Relaxed crystal structures

LiMnF3 (P6322), relaxed in r2SCAN+U:
{"group": "P6_322", "cell": {"a": 5.121, "c": 4.769}, "sites": [["Li", "2b", 0, 0, 0.25], ["Mn", "2c", "1/3", "2/3", 0.25], ["F", "6g", 0.3085, 0, 0]]}

RbMnFeF6 (F-43m), relaxed in r2SCAN+U:
{"group": "F-43m", "cell": {"a": 8.134}, "sites": [["Mn", "4a", 0, 0, 0], ["Fe", "4b", 0.5, 0.5, 0.5], ["Rb", "4c", 0.25, 0.25, 0.25], ["F", "24f", 0.2596, 0, 0]]}

MnFeF5 (C2), relaxed in r2SCAN+U:
{"group": "C2", "cell": {"a": 12.996, "b": 4.871, "c": 5.68, "beta": 105.12}, "sites": [["Fe", "4c", 0.1406, 0.25, 0.0256], ["Mn", "4c", 0.1383, 0.7483, 0.5212], ["F", "2a", 0, 0.0957, 0], ["F", "2b", 0, 0.9266, 0.5], ["F", "4c", 0.1068, 0.5584, 0.1905], ["F", "4c", 0.1083, 0.4126, 0.7187], ["F", "4c", 0.2929, 0.4307, 0.1056], ["F", "4c", 0.2995, 0.5832, 0.6476]]}

MnFeF5 (P321), relaxed in r2SCAN+U:
{"group": "P321", "cell": {"a": 5.353, "c": 9.86}, "sites": [["Fe", "2d", "1/3", "2/3", 0.1069], ["Mn", "2c", 0, 0, 0.2994], ["F", "3e", 0.3906, 0, 0], ["F", "6g", 0.31, 0.3675, 0.224], ["F", "1b", 0, 0, 0.5]]}

MnFeF5 (C2/m), relaxed in r2SCAN+U:
{"group": "C2/m", "cell": {"a": 8.023, "b": 7.86, "c": 6.838, "beta": 106.78}, "sites": [["Mn", "4i", 0.0724, 0, 0.2984], ["Fe", "4i", 0.4265, 0, 0.7017], ["F", "2a", 0, 0, 0], ["F", "2b", 0, 0.5, 0], ["F", "4i", 0.1725, 0, 0.6353], ["F", "4i", 0.3518, 0, 0.3733], ["F", "8j", 0.0731, 0.2615, 0.3074]]}

CaMnF5 (C2/c), relaxed in r2SCAN+U:
{"group": "C2/c", "cell": {"a": 9.008, "b": 6.376, "c": 7.877, "beta": 116.19}, "sites": [["Mn", "4a", 0, 0, 0], ["Ca", "4e", 0, 0.5448, 0.25], ["F", "4e", 0, 0.9054, 0.25], ["F", "8f", 0.9896, 0.2971, 0.0318], ["F", "8f", 0.2253, 0.0163, 0.1167]]}

MnFeF5 (Cc), relaxed in r2SCAN+U:
{"group": "Cc", "cell": {"a": 13.627, "b": 4.785, "c": 5.551, "beta": 112.65}, "sites": [["Fe", "4a", 0.14, 0.2481, 0.27], ["Mn", "4a", 0.8822, 0.2216, 0.2988], ["F", "4a", 0.0025, 0.0797, 0.1709], ["F", "4a", 0.0958, 0.5349, 0.4561], ["F", "4a", 0.8871, 0.5899, 0.1218], ["F", "4a", 0.2801, 0.4217, 0.4009], ["F", "4a", 0.6892, 0.4498, 0.1083]]}
